Relaxed point defects in Y3IrO6 (R-3)

Each is one defect in a periodic cell, named by the atoms that it adds and removes. Nearby atoms may have rearranged, and its site needn't be the most stable one. Unless it was free, the lattice is the bulk crystal's, which may come from another functional.

Cr in place of one Y atom (CrIr16O96Y47, charge -1, atomic moments summing to 3.4 μB), relaxed in r2SCAN:
160
Lattice="9.6691 5.5824 6.6638 -9.6691 5.5824 6.6638 0 -11.1649 6.6638" pbc="T T T"
Ir 0.002 -5.597 3.342
Ir -4.818 2.779 3.341
Ir 4.812 2.777 3.326
O -1.191 -1.447 3.994
O 1.853 -0.314 3.997
O -0.66 1.778 4.01
O 1.109 -4.197 4.4
O -4.173 1.132 4.42
O 3.056 3.031 4.4
Y 2.482 -2.411 4.781
Y -3.317 -0.948 4.787
Y 0.839 3.334 4.84
Ir 0.001 0.002 4.974
Y -0.84 -3.351 5.175
Y 3.314 0.928 5.193
Y -2.468 2.399 5.186
O -3.07 -3.055 5.585
O 4.176 -1.151 5.597
O -1.104 4.191 5.619
O 0.665 -1.76 5.961
O -1.846 0.303 5.974
O 1.192 1.431 5.995
Ir -4.825 -2.8 6.663
Ir 0.004 5.582 6.683
O 1.825 -5.902 7.341
O -0.662 -3.822 7.33
O -6.028 1.336 7.347
O 3.65 1.326 7.348
O -2.977 2.482 7.347
O 6.688 2.468 7.335
O 4.187 4.526 7.336
O -1.16 -7.105 7.435
O -5.498 4.544 7.353
O 7.833 5.768 7.54
O 1.068 -9.768 7.664
O -4.159 -4.457 7.725
O 3.078 -2.542 7.736
O -3.727 -1.396 7.729
O 5.942 -1.406 7.734
O -9.028 3.911 7.705
O 0.672 3.922 7.736
O -1.757 5.831 7.755
Y 2.371 -8.034 8.116
Y 0.845 -2.232 8.109
Y -2.354 0.387 8.12
Y 7.321 0.385 8.131
Y -8.167 1.843 8.134
Y 1.526 1.84 8.138
Y -4.006 6.128 8.145
Y 5.745 6.154 8.1
Y -3.297 -6.558 8.169
Ir -0.007 -5.575 8.34
Ir -4.837 2.786 8.329
Ir 4.845 2.78 8.33
Y 3.305 -4.662 8.521
Y -2.472 -3.182 8.525
Y -5.674 -0.561 8.525
Y 4.005 -0.563 8.535
Y -1.509 3.727 8.536
Y 8.149 3.769 8.493
Y -7.365 5.22 8.488
Y 2.388 5.187 8.53
O -3.06 -8.662 8.913
Cr -0.919 -8.523 8.882
O 4.137 -6.75 8.915
O -1.095 -1.395 8.921
O -7.905 -0.267 8.929
O 1.767 -0.263 8.933
O -0.651 1.643 8.925
O 9.002 1.65 8.95
O -5.963 6.977 8.914
O 3.753 6.967 8.933
O -1.849 -5.254 9.328
O 1.184 -4.114 9.307
O -4.169 1.028 9.312
O 5.513 1.022 9.328
O -6.693 3.095 9.3
O 2.994 3.087 9.321
O -3.639 4.228 9.319
O 6.023 4.24 9.31
O 0.638 -7.294 9.369
Ir 0.004 -0.005 9.998
O -5.995 -4.253 10.673
O 3.634 -4.243 10.667
O -2.969 -3.093 10.682
O 6.692 -3.099 10.706
O -5.487 -1.041 10.673
O 4.177 -1.028 10.686
O -1.189 4.114 10.685
O 1.86 5.261 10.68
O -0.653 7.313 10.674
O -3.711 -6.972 11.053
O 5.918 -6.991 11.052
O -9.009 -1.666 11.076
O 0.657 -1.653 11.074
O 7.929 0.211 11.109
O -1.757 0.253 11.066
O 1.105 1.391 11.069
O -4.187 6.699 11.052
O 3.081 8.618 11.062
Y -2.349 -5.193 11.475
Y 7.304 -5.22 11.498
Y -8.132 -3.758 11.48
Y 1.514 -3.736 11.46
Y -3.991 0.549 11.463
Y 5.696 0.525 11.483
Y 2.486 3.172 11.471
Y -3.32 4.624 11.468
Y 0.845 8.932 11.478
Ir -4.824 -2.794 11.664
Ir 4.831 -2.796 11.662
Ir 0.005 5.567 11.664
Y -2.479 7.973 11.844
Y -5.667 -6.152 11.863
Y 3.982 -6.149 11.857
Y -1.514 -1.847 11.878
Y -7.309 -0.402 11.861
Y 2.362 -0.393 11.87
Y -0.84 2.227 11.877
Y 3.321 6.52 11.862
Y 8.185 -1.91 11.954
O 9.046 -3.99 12.124
O -1.104 9.725 12.209
O -7.869 -5.852 12.272
O 1.76 -5.834 12.273
O -0.653 -3.925 12.283
O -5.936 1.384 12.266
O 3.743 1.385 12.264
O -3.073 2.52 12.263
O 4.181 4.437 12.264
O 5.452 -4.551 12.624
O -6.672 -2.48 12.646
O 2.974 -2.493 12.648
O -1.849 5.875 12.641
O 1.193 7.017 12.646
O -4.164 -4.551 12.655
O 6.036 -1.368 12.679
O -3.643 -1.337 12.653
O 0.67 3.811 12.655
Ir -4.833 2.781 13.333
O -1.199 -1.455 14.024
O 1.858 -0.315 14.017
O -0.664 1.749 14.022
O 1.112 -4.197 14.42
O -4.182 1.134 14.413
O 3.084 3.039 14.399
Y 2.486 -2.415 14.807
Y -3.337 -0.953 14.812
Y 0.847 3.33 14.807
Ir 0.001 -0.008 15.003
Y -0.841 -3.353 15.2
Y 3.337 0.932 15.192
Y -2.474 2.392 15.226
O -3.083 -3.058 15.599
O 4.187 -1.152 15.597
O -1.095 4.181 15.585
O 0.667 -1.765 15.983
O -1.858 0.29 15.983
O 1.213 1.436 15.976
Ir -0.015 -0.007 19.949

Co in place of one Ir atom (CoIr5O36Y18), relaxed in r2SCAN:
60
Lattice="4.8345 -8.3737 0 -4.8345 -8.3737 0 0 0 -9.9957" pbc="T T T"
O -1.194 -12.609 -9.312
O 1.847 -11.473 -9.311
O -0.656 -9.409 -9.311
O 3.066 -8.112 -8.938
O -3.728 -6.974 -8.939
O 0.657 -1.659 -8.939
Y 0.835 -7.817 -8.519
Y -2.358 -5.188 -8.521
Y 1.515 -3.738 -8.52
Ir -0.002 -11.164 -8.313
Y -0.836 -14.52 -8.122
Y 3.321 -10.207 -8.122
Y -2.49 -8.765 -8.122
O -1.111 -6.989 -7.687
O 1.77 -5.837 -7.691
O -0.668 -3.918 -7.688
O 0.652 -12.93 -7.328
O -1.86 -10.849 -7.328
O 1.2 -9.713 -7.328
Ir -0.002 -5.581 -6.631
O -0.602 -15.095 -5.988
O 3.704 -9.719 -5.987
O -3.105 -8.679 -5.986
O 0.664 -7.231 -5.568
O -1.763 -5.332 -5.564
O 1.095 -4.181 -5.568
Y 0.845 -13.446 -5.18
Y -2.404 -10.757 -5.18
Y 1.55 -9.288 -5.179
Co 4.832 -8.373 -4.998
Y -1.554 -7.455 -4.818
Y 2.399 -5.99 -4.816
Y -0.847 -3.3 -4.817
O -1.098 -12.565 -4.427
O 1.76 -11.412 -4.43
O -0.669 -9.514 -4.427
O 3.102 -8.067 -4.007
O -3.708 -7.027 -4.008
O 0.597 -1.648 -4.008
Ir -0.002 -11.164 -3.365
O -1.204 -7.033 -2.666
O 1.856 -5.896 -2.666
O -0.657 -3.815 -2.666
O 0.664 -12.827 -2.307
O -1.773 -10.909 -2.305
O 1.107 -9.757 -2.309
Y 2.487 -7.98 -1.873
Y -3.326 -6.538 -1.873
Y 0.833 -2.224 -1.873
Ir -0.002 -5.581 -1.682
Y -1.518 -13.006 -1.473
Y 2.353 -11.557 -1.471
Y -0.838 -8.93 -1.473
O -0.661 -15.086 -1.057
O 3.724 -9.772 -1.058
O -3.069 -8.632 -1.058
O 0.653 -7.336 -0.683
O -1.85 -5.272 -0.684
O 1.189 -4.136 -0.683
Ir 4.833 -8.372 -0.001

Co in place of one Ir atom (CoIr5O36Y18, charge +2, atomic moments summing to 1.9 μB), loosely relaxed in r2SCAN:
60
Lattice="4.8345 -8.3737 0 -4.8345 -8.3737 0 0 0 -9.9957" pbc="T T T"
O -1.155 -12.534 -9.328
O 1.77 -11.495 -9.321
O -0.628 -9.455 -9.323
O -3.727 -6.957 -8.958
O 0.664 -1.67 -8.956
O 3.058 -8.123 -8.944
Y 0.846 -7.815 -8.503
Y -2.352 -5.21 -8.484
Y 1.509 -3.728 -8.481
Ir -0.003 -11.165 -8.324
Y -0.84 -14.535 -8.119
Y 3.332 -10.213 -8.127
Y -2.504 -8.747 -8.131
O -1.109 -7.005 -7.692
O 1.783 -5.833 -7.703
O -0.671 -3.912 -7.697
O 0.626 -12.879 -7.332
O -1.775 -10.843 -7.33
O 1.142 -9.794 -7.329
Ir 0.002 -5.583 -6.655
O -0.587 -15.083 -5.996
O 3.677 -9.71 -6.002
O -3.099 -8.702 -5.999
O 0.672 -7.249 -5.623
O -1.772 -5.33 -5.612
O 1.105 -4.169 -5.619
Y 0.843 -13.45 -5.151
Y -2.405 -10.753 -5.142
Y 1.554 -9.292 -5.139
Co 4.833 -8.373 -4.998
Y -1.558 -7.453 -4.856
Y 2.4 -5.992 -4.852
Y -0.845 -3.296 -4.844
O -1.108 -12.577 -4.376
O 1.769 -11.415 -4.383
O -0.676 -9.496 -4.372
O 3.096 -8.043 -3.996
O -3.681 -7.035 -3.993
O 0.583 -1.661 -3.999
Ir -0.006 -11.162 -3.34
O -1.145 -6.951 -2.666
O 1.77 -5.903 -2.664
O -0.63 -3.865 -2.663
O 0.667 -12.833 -2.298
O -1.786 -10.912 -2.292
O 1.105 -9.741 -2.303
Y 2.5 -7.998 -1.864
Y -3.336 -6.532 -1.869
Y 0.837 -2.21 -1.877
Ir -0.001 -5.579 -1.671
Y -1.513 -13.017 -1.514
Y 2.348 -11.535 -1.51
Y -0.849 -8.93 -1.492
O -3.061 -8.622 -1.051
O -0.668 -15.075 -1.039
O 3.723 -9.788 -1.037
O 0.624 -7.291 -0.672
O -1.773 -5.251 -0.674
O 1.151 -4.21 -0.666
Ir 4.833 -8.373 0

Co in place of one Ir atom (CoIr5O36Y18, charge -2, atomic moments summing to 2.1 μB), loosely relaxed in r2SCAN:
60
Lattice="4.8345 -8.3737 0 -4.8345 -8.3737 0 0 0 -9.9957" pbc="T T T"
O -1.183 -12.634 -9.304
O 1.86 -11.437 -9.297
O -0.697 -9.402 -9.309
O 3.045 -8.122 -8.981
O -3.737 -6.956 -8.976
O 0.665 -1.667 -8.987
Y 0.825 -7.822 -8.539
Y -2.371 -5.18 -8.524
Y 1.522 -3.736 -8.523
Ir -0.008 -11.156 -8.34
Y -0.847 -14.539 -8.107
Y 3.339 -10.198 -8.095
Y -2.516 -8.751 -8.104
O -1.126 -6.971 -7.791
O 1.743 -5.859 -7.806
O -0.641 -3.932 -7.829
O 0.674 -12.897 -7.368
O -1.858 -10.87 -7.364
O 1.156 -9.689 -7.36
Ir -0.012 -5.579 -6.733
O -0.744 -14.807 -5.992
O 3.529 -9.999 -5.977
O -2.858 -8.688 -5.988
O -1.764 -5.298 -5.668
O 1.1 -4.197 -5.673
O 0.615 -7.222 -5.636
Co 4.752 -8.367 -5.426
Y 0.802 -13.369 -5.192
Y -2.359 -10.758 -5.19
Y 1.507 -9.342 -5.186
Y -1.56 -7.388 -4.791
Y 2.325 -5.996 -4.789
Y -0.81 -3.362 -4.76
O -1.13 -12.547 -4.315
O 1.743 -11.428 -4.323
O -0.668 -9.508 -4.337
O 2.806 -8.052 -4.01
O -3.548 -6.732 -3.99
O 0.737 -1.945 -3.974
Ir -0.015 -11.158 -3.254
O -1.169 -7.039 -2.626
O 1.833 -5.858 -2.624
O -0.705 -3.845 -2.599
O 1.082 -9.775 -2.178
O 0.635 -12.781 -2.143
O -1.744 -10.904 -2.143
Y 2.446 -7.981 -1.896
Y -3.315 -6.493 -1.882
Y 0.846 -2.256 -1.866
Ir -0.011 -5.582 -1.641
Y -0.867 -8.917 -1.453
Y -1.523 -13.025 -1.449
Y 2.353 -11.53 -1.437
O -0.667 -15.107 -1.109
O 3.737 -9.748 -1.114
O -3.099 -8.612 -1.112
O 0.649 -7.335 -0.678
O -1.857 -5.268 -0.665
O 1.184 -4.144 -0.665
Ir 4.825 -8.369 -0.028

Co in place of one Ir atom (CoIr5O36Y18, charge -4, atomic moments summing to 3.9 μB), loosely relaxed in r2SCAN:
60
Lattice="4.8345 -8.3737 0 -4.8345 -8.3737 0 0 0 -9.9957" pbc="T T T"
O 2.413 -11.397 -9.511
O -1.236 -12.571 -9.308
O -0.77 -9.312 -9.199
O 0.635 -1.697 -9.051
O 3.079 -8.068 -8.843
O -3.606 -6.768 -8.625
Y -2.266 -5.076 -8.557
Y 1.463 -3.741 -8.551
Y 0.857 -7.815 -8.487
Ir -0.019 -11.093 -8.294
Y -0.766 -14.456 -8.163
Y 3.402 -10.15 -8.076
Y -2.591 -8.673 -8.111
O -1.03 -6.88 -7.774
O 1.749 -5.812 -7.702
O -0.604 -3.867 -7.579
O 0.773 -12.786 -7.35
O -2.204 -10.818 -7.326
O 1.246 -9.702 -7.329
Ir 0.011 -5.549 -6.58
O -0.672 -14.878 -6.034
O -2.898 -8.587 -5.967
O 3.668 -9.781 -5.924
O 0.644 -7.267 -5.608
O -1.721 -5.286 -5.475
O 1.051 -4.193 -5.415
Y 0.85 -13.412 -5.229
Y -2.347 -10.748 -5.212
Y 1.548 -9.316 -5.176
Co -4.817 -8.347 -4.959
Y -1.515 -7.41 -4.754
Y 2.361 -5.969 -4.821
Y -0.814 -3.206 -4.628
O -1.099 -12.56 -4.437
O 1.698 -11.444 -4.406
O -0.628 -9.517 -4.39
O 2.909 -7.97 -4.07
O -3.647 -6.887 -3.968
O 0.838 -1.773 -3.987
Ir -0.052 -11.182 -3.3
O -1.192 -7.135 -2.605
O 1.844 -5.941 -2.637
O -0.609 -4.107 -2.649
O 3.54 -10.075 -2.469
O 0.566 -12.869 -2.257
O -1.773 -10.919 -2.164
O 0.961 -9.835 -2.119
Y 2.57 -8.153 -1.919
Y -3.411 -6.594 -1.84
Y 0.719 -2.18 -1.831
Y 2.368 -11.664 -1.618
Ir 0.016 -5.722 -1.624
Y -1.597 -13.037 -1.448
Y -0.879 -8.953 -1.353
O -0.729 -15.052 -0.983
O -3.114 -8.645 -1.044
O -1.901 -5.436 -0.726
O 1.128 -4.171 -0.697
O 0.753 -7.481 -0.641
Ir 4.735 -8.42 -0.051

Co in place of one Ir atom (CoIr5O36Y18, charge -3, atomic moments summing to 4.9 μB), relaxed in r2SCAN:
60
Lattice="4.8345 -8.3737 0 -4.8345 -8.3737 0 0 0 -9.9957" pbc="T T T"
Ir -4.824 -8.373 -9.972
O -1.178 -12.583 -9.289
O 1.843 -11.374 -9.278
O -0.677 -9.366 -9.342
O 0.678 -1.706 -8.979
O 3.064 -8.108 -8.902
Y 0.854 -7.797 -8.585
O -3.673 -6.907 -8.511
Y -2.402 -5.144 -8.454
Y 1.522 -3.731 -8.544
Ir -0.018 -11.107 -8.321
Y -0.82 -14.504 -8.134
Y 3.341 -10.195 -8.148
Y -2.489 -8.728 -8.135
O -1.045 -6.955 -7.771
O 1.755 -5.833 -7.737
O -0.625 -3.914 -7.747
O 1.16 -9.649 -7.363
O 0.625 -12.81 -7.304
O -1.88 -10.859 -7.348
Ir 0.005 -5.567 -6.665
O -0.68 -14.961 -6.006
O 3.606 -9.882 -6.032
O -2.933 -8.681 -6.002
O 0.639 -7.213 -5.579
O -1.783 -5.307 -5.635
O 1.082 -4.175 -5.572
Y 0.81 -13.423 -5.179
Y -2.408 -10.731 -5.19
Y 1.515 -9.317 -5.218
Co 4.815 -8.381 -5.02
Y -1.554 -7.405 -4.805
Y 2.39 -5.99 -4.821
Y -0.852 -3.325 -4.784
O -1.111 -12.489 -4.549
O 1.734 -11.412 -4.443
O -0.681 -9.465 -4.393
O 2.928 -8.132 -4.042
O -3.641 -6.915 -4.02
O 0.64 -1.794 -3.974
Ir -0.035 -11.152 -3.391
O 2.212 -5.908 -2.713
O -1.24 -7.037 -2.648
O -0.748 -3.889 -2.649
O 0.595 -12.857 -2.421
O -1.773 -10.896 -2.287
O 1.043 -9.804 -2.252
Y 2.551 -8.007 -1.895
Y -3.386 -6.572 -1.881
Y 0.771 -2.258 -1.839
Ir -0.002 -5.613 -1.669
Y -1.488 -12.988 -1.456
Y 2.273 -11.623 -1.468
Y -0.849 -8.908 -1.497
O 3.615 -9.913 -1.258
O -3.053 -8.644 -1.049
O -0.654 -15.035 -0.935
O 0.739 -7.394 -0.737
O 1.228 -4.142 -0.69
O -2.276 -5.277 -0.58

Co in place of one Ir atom (CoIr5O36Y18, charge -1, atomic moments summing to 3 μB), relaxed in r2SCAN:
60
Lattice="4.8345 -8.3737 0 -4.8345 -8.3737 0 0 0 -9.9957" pbc="T T T"
O -1.191 -12.612 -9.319
O 1.848 -11.469 -9.319
O -0.664 -9.408 -9.319
O 3.079 -8.118 -8.916
O -3.734 -6.98 -8.925
O 0.657 -1.649 -8.925
Y 0.846 -7.817 -8.528
Y -2.362 -5.198 -8.527
Y 1.513 -3.73 -8.527
Ir -0.002 -11.163 -8.336
Y -0.844 -14.503 -8.122
Y 3.312 -10.226 -8.119
Y -2.474 -8.767 -8.115
O -1.102 -6.976 -7.757
O 1.752 -5.839 -7.762
O -0.655 -3.938 -7.769
O 0.673 -12.908 -7.354
O 1.172 -9.705 -7.351
O -1.852 -10.873 -7.35
Ir -0.002 -5.582 -6.687
O -0.685 -14.935 -6.005
O 3.612 -9.871 -6.002
O -2.939 -8.688 -5.998
O 0.65 -7.233 -5.615
O -1.762 -5.322 -5.621
O 1.104 -4.188 -5.625
Y 0.823 -13.412 -5.194
Y -2.368 -10.754 -5.186
Y 1.536 -9.32 -5.19
Co 4.833 -8.373 -4.997
Y -1.54 -7.424 -4.804
Y 2.364 -5.991 -4.808
Y -0.826 -3.333 -4.801
O -1.108 -12.557 -4.371
O 1.759 -11.423 -4.374
O -0.654 -9.512 -4.38
O 2.935 -8.058 -3.997
O -3.616 -6.874 -3.993
O 0.681 -1.809 -3.989
Ir -0.001 -11.163 -3.309
O -1.176 -7.04 -2.644
O 1.848 -5.872 -2.645
O -0.677 -3.837 -2.64
O 0.651 -12.807 -2.226
O -1.756 -10.906 -2.233
O 1.098 -9.769 -2.238
Y 2.47 -7.978 -1.881
Y -3.315 -6.519 -1.876
Y 0.84 -2.242 -1.873
Ir -0.002 -5.582 -1.658
Y -1.517 -13.015 -1.469
Y 2.358 -11.548 -1.468
Y -0.85 -8.928 -1.467
O -0.661 -15.096 -1.069
O 3.73 -9.765 -1.07
O -3.083 -8.627 -1.079
O 0.66 -7.337 -0.676
O -1.852 -5.277 -0.676
O 1.187 -4.133 -0.675
Ir 4.833 -8.373 0
